Relaxed surfaces of MgB2O4 (Pbcn)

Miller indices refer to the conventional cell with roughly a = 11.0 Å, b = 4.2 Å, c = 5.6 Å. A slab's termination, or an adsorbate's site, needn't be the most stable one. Unless it was free, the lattice is the bulk crystal's, which may come from another functional.

A (101) slab (24 B, 12 Mg and 48 O atoms), relaxed in r2SCAN:
84
Lattice="4.3112 0 0 0 12.4836 0 0 0 29.1983" pbc="T T F"
O 1.429 7.328 7.09
B 2.757 7.64 7.4
O 3.572 6.468 7.638
O 3.204 8.863 7.552
O 1.259 3.376 7.88
B 0.644 6.591 7.928
B 0.781 2.289 8.422
Mg 2.637 4.651 8.398
O 3.696 2.123 8.581
Mg 3.381 10.343 8.713
B 2.916 1.018 8.869
O 1.534 1.208 8.966
O 1.149 5.93 8.981
O 3.396 12.274 9.138
O 0.895 10.387 9.624
B 1.34 9.261 10.195
O 3.029 4.543 10.323
O 2.736 9.131 10.268
Mg 0.533 12.17 10.586
O 0.577 8.216 10.665
B 3.509 8.103 10.832
Mg 1.502 5.771 10.891
B 3.541 3.539 11.012
O 0.622 3.482 11.191
B 1.395 2.376 11.546
O 2.999 7.073 11.472
O 2.779 2.551 11.636
O 0.881 1.189 11.835
O 3.45 11.758 12.058
O 1.572 10.427 12.532
B 2.96 10.612 12.525
O 1.184 5.722 12.862
O 3.729 9.555 13.01
B 0.804 9.451 13.161
Mg 3.812 0.843 13.288
Mg 2.628 6.988 13.405
B 0.686 4.731 13.586
O 3.607 4.663 13.746
O 1.295 8.437 13.867
B 2.846 3.565 14.155
O 1.455 3.75 14.222
O 3.366 2.397 14.498
O 0.945 0.582 14.7
O 2.856 11.713 14.976
B 1.465 11.898 15.044
O 3.016 7.026 15.332
O 0.704 10.799 15.452
B 3.625 10.732 15.612
Mg 1.684 8.474 15.793
Mg 0.499 2.136 15.91
B 3.507 6.012 16.037
O 0.582 5.908 16.188
O 3.127 9.741 16.337
B 1.351 4.851 16.673
O 2.739 5.035 16.667
O 0.862 3.704 17.141
O 3.43 1.79 17.363
O 1.532 0.428 17.563
B 2.916 0.603 17.652
O 1.312 8.389 17.727
O 3.69 11.98 18.008
B 0.77 11.923 18.186
Mg 2.809 9.692 18.307
B 0.802 7.359 18.366
O 3.734 7.246 18.533
Mg 3.778 3.293 18.613
O 1.575 6.332 18.931
O 1.282 10.919 18.876
B 2.971 6.201 19.003
O 3.417 5.076 19.575
O 0.916 3.188 20.06
O 2.777 1.772 20.233
O 3.162 9.533 20.218
B 1.395 1.961 20.329
Mg 0.93 5.119 20.485
O 0.615 0.856 20.617
B 3.53 0.69 20.776
Mg 1.674 10.811 20.8
B 3.667 8.872 21.271
O 3.052 12.086 21.318
O 1.107 6.6 21.647
O 0.739 8.994 21.56
B 1.554 7.823 21.798
O 2.883 8.135 22.108

A (410) slab (40 B, 20 Mg and 80 O atoms), relaxed in r2SCAN with the first 50 atoms held:
140
Lattice="5.672 0 0 0 20.5195 0 0 0 25.8269" pbc="T T F"
B 2.315 2.996 10.786
O 5.359 0.64 10.867
Mg 4.254 19.456 10.869
O 5.021 2.96 10.979
O 2.185 4.269 11.344
B 5.151 4.233 11.536
O 2.523 6.589 11.455
Mg 1.418 8.292 11.453
B 5.151 1.716 11.611
O 2.185 1.907 11.657
O 3.149 16.538 11.656
O 3.487 13.77 11.833
O 2.523 19.658 11.835
B 0.521 13.961 11.879
Mg 4.254 7.385 12.038
O 3.149 9.088 12.035
B 0.521 11.444 11.954
O 3.487 11.408 12.147
O 0.651 12.717 12.512
O 0.313 15.037 12.623
Mg 1.418 16.74 12.621
B 3.357 12.681 12.704
O 5.359 4.467 12.824
B 3.357 10.165 12.78
O 0.651 10.355 12.826
O 5.021 1.699 13.001
B 2.315 1.889 13.047
O 0.313 7.587 13.003
B 2.315 19.892 13.123
Mg 4.254 15.833 13.206
O 5.359 17.536 13.203
O 5.021 19.856 13.315
O 2.185 0.646 13.68
O 2.523 2.966 13.792
Mg 1.418 4.669 13.789
B 5.151 0.61 13.872
B 5.151 18.613 13.948
O 3.149 12.915 13.992
O 2.185 18.803 13.994
O 3.487 10.147 14.169
B 0.521 10.337 14.216
O 2.523 16.035 14.171
B 0.521 7.821 14.291
Mg 4.254 3.762 14.374
O 3.149 5.465 14.372
O 3.487 7.785 14.483
O 0.651 9.094 14.848
B 3.357 9.058 15.041
O 0.313 11.414 14.96
Mg 1.418 13.117 14.958
O 2.048 5.592 7.104
O 3.848 15.65 7.2
O 0.776 20.14 7.411
B 0.141 0.863 7.522
O 0.676 2.051 7.61
B 0.085 18.966 7.646
O 4.378 18.986 7.599
Mg 4.898 13.887 7.712
O 4.404 0.815 7.844
Mg 1.427 3.912 7.996
O 5.334 12.102 8.073
B 3.638 16.414 8.148
O 0.701 17.806 8.08
B 2.137 6.356 8.16
B 3.832 20.107 8.224
O 0.715 14.903 8.318
O 2.166 7.741 8.35
O 5.211 4.279 8.542
B 2.858 8.915 8.502
O 4.812 6.599 8.693
O 4.272 8.904 8.676
O 2.361 10.145 8.683
Mg 4.473 2.551 8.917
Mg 1.288 11.774 9.057
B 5.013 5.377 9.275
B 4.913 7.833 9.296
Mg 4.249 11.018 9.254
O 3.473 17.073 9.286
O 3.057 20.025 9.295
O 1.985 5.538 9.374
O 2.572 2.79 9.485
B 0.585 17.649 9.455
B 0.734 15.127 9.597
O 3.024 12.605 9.714
O 3.53 14.899 9.865
O 0.758 16.446 10.143
O 0.27 18.744 10.183
B 3.358 16.16 10.398
Mg 1.466 20.379 10.37
O 5.465 8.018 10.492
B 3.306 13.658 10.456
O 0.729 14.049 10.517
O 4.957 5.308 10.683
B 2.257 5.529 10.706
O 0.279 11.186 10.676
B 3.415 6.525 15.121
O 0.715 6.746 15.144
O 5.393 0.868 15.151
O 0.207 4.036 15.335
O 4.943 18.524 15.31
B 2.314 16.413 15.429
B 2.366 18.915 15.371
Mg 4.206 12.194 15.457
O 5.402 13.83 15.644
O 4.914 16.128 15.684
O 2.142 17.674 15.962
O 2.648 19.968 16.112
B 4.938 17.447 16.229
O 3.1 9.264 16.342
B 5.087 14.925 16.372
B 0.759 4.221 16.531
O 3.687 6.516 16.453
O 2.615 12.548 16.532
O 2.199 15.501 16.541
Mg 1.423 1.036 16.573
B 0.659 6.677 16.552
Mg 4.384 0.28 16.77
Mg 1.199 9.503 16.91
O 3.311 1.908 17.144
O 0.86 5.455 17.134
O 1.4 3.15 17.151
B 2.814 3.139 17.325
O 0.461 7.775 17.285
O 3.506 4.313 17.476
O 4.957 17.671 17.509
B 1.84 12.466 17.603
B 3.535 5.698 17.667
O 4.971 14.767 17.747
B 2.034 16.16 17.679
Mg 4.245 8.141 17.831
O 0.338 20.472 17.754
O 1.268 11.239 17.983
Mg 0.774 18.686 18.114
O 4.996 10.003 18.217
O 1.294 13.587 18.228
B 5.587 13.607 18.181
B 5.531 11.19 18.305
O 4.896 12.434 18.415
O 1.824 16.924 18.626
O 3.624 6.461 18.722
